Relaxed crystal structures

CaMgP2Se6 (R3), relaxed in r2SCAN+rVV10:
{"group": "R3", "cell": {"a": 6.578, "c": 20.34}, "sites": [["Ca", "3a", 0, 0, 0], ["Mg", "3a", 0, 0, 0.3407], ["P", "3a", 0, 0, 0.615], ["P", "3a", 0, 0, 0.7251], ["Se", "9b", 0.0043, 0.6327, 0.9175], ["Se", "9b", 0.0228, 0.3397, 0.4236]]}

Ca3Mg2P8 (C2/m), relaxed in r2SCAN+rVV10:
{"group": "C2/m", "cell": {"a": 6.63, "b": 11.458, "c": 7.296, "beta": 107.59}, "sites": [["Mg", "4g", 0, 0.3348, 0], ["Ca", "4h", 0, 0.1749, 0.5], ["Ca", "2d", 0, 0.5, 0.5], ["P", "4i", 0.0527, 0, 0.1626], ["P", "4i", 0.7592, 0, 0.2311], ["P", "8j", 0.2344, 0.1593, 0.2266]]}

Mg3P2 (R-3c), relaxed in r2SCAN+rVV10:
{"group": "R-3c", "cell": {"a": 6.607, "c": 16.346}, "sites": [["P", "12c", 0, 0, 0.3654], ["Mg", "18e", 0.2803, 0, 0.25]]}

Ca2MgP2 (Pnma), relaxed in r2SCAN+rVV10:
{"group": "Pnma", "cell": {"a": 6.998, "b": 4.183, "c": 15.994}, "sites": [["Ca", "4c", 0.2775, 0.75, 0.4489], ["Ca", "4c", 0.9491, 0.75, 0.2839], ["Mg", "4c", 0.606, 0.25, 0.3478], ["P", "4c", 0.2417, 0.25, 0.3101], ["P", "4c", 0.7024, 0.75, 0.4242]]}

Ca5P8 (P-1), relaxed in r2SCAN+rVV10:
{"group": "P-1", "cell": {"a": 7.029, "b": 7.474, "c": 6.981, "alpha": 103.54, "beta": 96.99, "gamma": 121.9}, "sites": [["Ca", "2i", 0.3474, 0.6732, 0.0006], ["Ca", "2i", 0.8294, 0.1629, 0.4905], ["Ca", "1h", 0.5, 0.5, 0.5], ["P", "2i", 0.017, 0.8726, 0.0547], ["P", "2i", 0.3821, 0.0688, 0.2401], ["P", "2i", 0.9246, 0.6068, 0.7723], ["P", "2i", 0.7774, 0.7641, 0.235]]}

Ca4P2Se (I-42d), relaxed in r2SCAN:
{"group": "I-42d", "cell": {"a": 8.782, "c": 8.751}, "sites": [["Se", "4a", 0, 0, 0], ["P", "8d", 0.6317, 0.25, 0.125], ["Ca", "16e", 0.0706, 0.8212, 0.3144]]}

Ca3P2 (Pnma), relaxed in r2SCAN+rVV10:
{"group": "Pnma", "cell": {"a": 7.47, "b": 4.194, "c": 15.886}, "sites": [["P", "4c", 0.7668, 0.25, 0.5454], ["P", "4c", 0.3425, 0.75, 0.699], ["Ca", "4c", 0.0197, 0.25, 0.3942], ["Ca", "4c", 0.3659, 0.25, 0.5631], ["Ca", "4c", 0.6406, 0.25, 0.7178]]}

Ca5MgP4 (Pmn21), relaxed in r2SCAN+rVV10:
{"group": "Pmn2_1", "cell": {"a": 4.189, "b": 7.179, "c": 16.15}, "sites": [["Mg", "2a", 0, 0.3259, 0.352], ["Ca", "2a", 0, 0.0004, 0.9346], ["Ca", "2a", 0, 0.3328, 0.7847], ["Ca", "2a", 0, 0.571, 0.5413], ["Ca", "2a", 0, 0.8201, 0.7164], ["Ca", "2a", 0, 0.8312, 0.124], ["P", "2a", 0, 0.9679, 0.3033], ["P", "2a", 0, 0.5734, 0.9295], ["P", "2a", 0, 0.4668, 0.193], ["P", "2a", 0, -0.027, 0.5557]]}

Ca5MgP4 (P21/m), relaxed in r2SCAN+rVV10:
{"group": "P2_1/m", "cell": {"a": 7.284, "b": 4.196, "c": 15.982, "beta": 94.4}, "sites": [["Mg", "2e", 0.5762, 0.25, 0.3481], ["Ca", "2e", 0.2813, 0.75, 0.4479], ["Ca", "2e", 0.9129, 0.75, 0.2894], ["Ca", "2e", 0.0381, 0.25, 0.1073], ["Ca", "2e", 0.6468, 0.75, 0.0625], ["Ca", "2e", 0.3975, 0.75, 0.2205], ["P", "2e", 0.2108, 0.25, 0.3069], ["P", "2e", 0.6797, 0.75, 0.4245], ["P", "2e", 0.6954, 0.25, 0.1953], ["P", "2e", 0.2408, 0.75, 0.047]]}

Ca3P2 (Pnma), relaxed in r2SCAN:
{"group": "Pnma", "cell": {"a": 11.262, "b": 4.172, "c": 10.782}, "sites": [["P", "4c", 0.995, 0.25, 0.3107], ["P", "4c", 0.3079, 0.25, 0.5029], ["Ca", "4c", 0.0464, 0.25, 0.8708], ["Ca", "4c", 0.8866, 0.25, 0.5531], ["Ca", "4c", 0.2265, 0.25, 0.1928]]}

Ca5MgP4 (Pnma), relaxed in r2SCAN+rVV10:
{"group": "Pnma", "cell": {"a": 31.634, "b": 4.192, "c": 7.296}, "sites": [["Mg", "4c", 0.1751, 0.25, 0.5142], ["Ca", "4c", 0.2261, 0.75, 0.2054], ["Ca", "4c", 0.1461, 0.75, 0.8628], ["Ca", "4c", 0.0541, 0.25, 0.0201], ["Ca", "4c", 0.0316, 0.75, 0.6362], ["Ca", "4c", 0.1108, 0.75, 0.3592], ["P", "4c", 0.1542, 0.25, 0.1583], ["P", "4c", 0.2139, 0.75, 0.6021], ["P", "4c", 0.0985, 0.25, 0.6624], ["P", "4c", 0.0235, 0.75, 0.233]]}

Ca5MgP4 (Pm), relaxed in r2SCAN+rVV10:
{"group": "Pm", "cell": {"a": 16.538, "b": 4.395, "c": 10.584, "beta": 98.26}, "sites": [["Mg", "1a", 0.8265, 0, 0.0277], ["Mg", "1a", 0.1793, 0, 0.9721], ["Mg", "1b", 0.6866, 0.5, 0.9794], ["Ca", "1b", 0.3288, 0.5, 0.0294], ["Ca", "1a", 0.1293, 0, 0.276], ["Ca", "1a", 0.8772, 0, 0.7256], ["Ca", "1b", 0.6406, 0.5, 0.2861], ["Ca", "1b", 0.3797, 0.5, 0.7206], ["Ca", "1a", 0.8078, 0, 0.3697], ["Ca", "1a", 0.2078, 0, 0.6315], ["Ca", "1b", 0.3009, 0.5, 0.3741], ["Ca", "1b", 0.7096, 0.5, 0.6381], ["Ca", "1a", 0.4809, 0, 0.3449], ["Ca", "1a", 0.5377, 0, 0.6627], ["Ca", "1b", 0.9767, 0.5, 0.3447], ["Ca", "1b", 0.0354, 0.5, 0.6637], ["Ca", "1b", 0.0017, 0.5, 0.0039], ["Ca", "1a", 0.5155, 0, 0.0053], ["P", "1a", 0.6493, 0, 0.4831], ["P", "1a", 0.3683, 0, 0.5243], ["P", "1b", 0.1445, 0.5, 0.478], ["P", "1b", 0.8673, 0.5, 0.5275], ["P", "1a", 0.6923, 0, 0.1259], ["P", "1a", 0.3172, 0, 0.8672], ["P", "1b", 0.1811, 0.5, 0.1247], ["P", "1b", 0.8217, 0.5, 0.8817], ["P", "1a", 0.9572, 0, 0.1861], ["P", "1a", 0.0464, 0, 0.8228], ["P", "1b", 0.4733, 0.5, 0.1883], ["P", "1b", 0.5525, 0.5, 0.8232]]}
